Relaxed surfaces of BiVO4 (I41/a)

Miller indices refer to the conventional cell with roughly a = 5.1 Å, c = 11.6 Å. A slab's termination, or an adsorbate's site, needn't be the most stable one. Unless it was free, the lattice is the bulk crystal's, which may come from another functional.

A (001) slab (4 Bi, 16 O and 4 V atoms), relaxed in r2SCAN+rVV10:
24
Lattice="5.1068 0 0 0 5.1068 0 0 0 25.0662" pbc="T T F"
O 0.742 0.135 7.337
O 4.365 2.418 7.337
V 0 1.277 8.278
Bi 2.553 3.83 8.304
O 3.781 0.444 9.175
O 1.326 2.109 9.175
O 3.779 3.054 10.091
O 1.327 4.606 10.091
Bi 2.553 1.277 10.99
V 0 3.83 10.974
O 0.661 2.612 11.926
O 4.446 5.048 11.926
O 3.215 2.612 13.14
O 1.892 5.048 13.14
Bi 0 1.277 14.076
V 2.553 3.83 14.092
O 1.226 3.054 14.975
O 3.881 4.606 14.975
O 1.227 0.444 15.891
O 3.879 2.109 15.891
V 2.553 1.277 16.788
Bi 0 3.83 16.762
O 3.295 0.135 17.729
O 1.811 2.418 17.729

A (101) slab (6 Bi, 24 O and 6 V atoms), relaxed in r2SCAN+rVV10:
36
Lattice="5.1068 0 0 -2.5534 6.3215 0 0 0 27.4071" pbc="T T F"
O 2.056 3.049 7.233
Bi 3.787 1.219 7.476
O 0.645 5.387 7.64
O 0.536 0.139 8.138
V 1.132 3.901 8.306
O -0.327 2.899 8.618
O 2.73 1.304 9.332
V 1.293 0.283 9.64
O 1.965 4.089 9.83
O -0.629 5.186 10.386
O 0.118 0.906 10.67
Bi 3.756 2.996 10.692
Bi 1.258 5.573 12.014
O 2.474 1.303 12.066
O 0.613 3.299 12.371
O 3.117 4.305 12.79
V 1.245 1.891 13.095
O -0.102 0.795 13.414
O 0.102 5.66 13.993
V -1.245 4.564 14.312
O 1.99 2.15 14.618
O -0.613 3.156 15.036
O 2.632 5.152 15.341
Bi 3.849 0.882 15.393
Bi 1.351 3.458 16.715
O -0.118 5.548 16.737
O 0.629 1.268 17.021
O 3.142 2.366 17.577
V -1.293 6.171 17.767
O 2.377 5.151 18.075
O 0.327 3.556 18.789
V 3.975 2.554 19.101
O -0.536 6.316 19.269
O 4.462 1.068 19.767
Bi 1.319 5.236 19.931
O 3.051 3.406 20.174

A (114) slab (10 Bi, 40 O and 10 V atoms), relaxed in r2SCAN+rVV10:
60
Lattice="7.2221 0 0 3.611 9.252 0 0 0 27.9019" pbc="T T F"
O 6.885 4.464 7.455
V 6.373 4.344 8.958
Bi 2.667 4.511 9.047
O 6.795 7.317 9.107
O 5.839 2.738 9.192
O 4.869 5.369 9.242
O 9.625 6.708 9.43
O 2.694 2.186 9.611
O 4.94 0.009 9.938
O 7.872 4.577 9.935
Bi 4.737 7.472 9.948
V 8.207 7.611 10.014
Bi 6.099 1.558 11.059
V 2.608 1.645 11.18
O 3.094 4.549 11.199
O 5.791 9.209 11.297
O 7.789 7.093 11.59
O 5.913 3.96 11.722
O 1.341 2.517 11.886
O 4.985 6.501 11.901
O 10.306 8.458 11.86
O 4.169 1.875 12.014
V 4.532 4.829 12.18
Bi 8.116 4.805 12.286
V 9.924 8.039 13.431
Bi 6.284 8.152 13.382
O 9.562 6.355 13.51
O 6.66 1.757 13.588
O 4.175 4.361 13.755
O 8.468 8.969 13.852
O 2.365 1.079 14.05
O 6.658 5.687 14.147
O 4.173 8.29 14.314
O 8.494 3.693 14.392
Bi 4.549 1.896 14.52
V 0.909 2.009 14.471
Bi 2.718 5.243 15.616
V 6.301 5.219 15.722
O 6.665 8.172 15.888
O 7.749 1.59 16.042
O 5.849 3.547 16.001
O 9.493 7.531 16.016
O 4.92 6.088 16.18
O 3.044 2.955 16.312
O 5.043 0.839 16.605
O 7.74 5.499 16.703
V 8.225 8.403 16.722
Bi 4.735 8.49 16.843
V 2.627 2.437 17.888
O 2.283 0.787 17.964
Bi 6.096 2.575 17.954
O 2.961 5.471 17.967
O 8.139 7.862 18.291
O 8.43 3.34 18.472
O 5.964 4.679 18.66
O 4.994 7.31 18.71
O 4.039 2.731 18.795
Bi 8.166 5.537 18.855
V 4.46 5.704 18.944
O 3.948 5.584 20.447

A (112) slab (8 Bi, 32 O and 8 V atoms), relaxed in r2SCAN+rVV10:
48
Lattice="6.8177 0 0 0 7.2221 0 0 0 27.1011" pbc="T T F"
O 3.351 0.728 7.452
O 6.457 0.472 8.224
O 1.679 5.851 8.376
O 5.952 4.865 8.727
V 3.608 0.945 9
Bi 0.074 2.501 8.976
V 0.183 6.248 8.97
Bi 3.641 4.651 9.083
O 4.692 2.345 9.161
O 2.089 1.451 9.733
O 4.081 6.628 9.82
O 1.739 4.147 10.412
O 0.22 6.662 10.681
O 6.615 2.296 11.176
O 4.513 4.187 11.156
O 4.107 1.341 11.782
V 5.086 2.725 11.933
Bi 1.746 0.907 11.997
Bi 5.174 6.315 12.023
V 1.704 4.53 12.064
O 2.696 5.921 12.248
O 0.132 4.9 12.709
O 2.227 3.077 12.857
O 6.572 0.561 13.507
O 5.151 3.05 13.594
O 2.678 0.534 14.244
O 4.773 5.934 14.392
O 2.209 4.912 14.853
V 3.202 6.303 15.037
Bi 3.159 2.704 15.104
Bi 6.549 4.518 15.078
V 6.637 0.887 15.168
O 0.798 2.27 15.319
O 5.108 1.315 15.925
O 0.392 6.646 15.945
O 4.686 4.171 16.42
O 3.167 6.686 16.689
O 0.825 4.206 17.282
O 2.816 2.16 17.368
O 0.213 1.266 17.941
Bi 1.264 6.182 18.018
Bi 4.832 1.11 18.125
V 1.297 2.666 18.101
V 4.722 4.585 18.131
O 5.771 5.968 18.374
O 3.227 4.982 18.725
O 5.266 3.139 18.877
O 1.554 2.883 19.649
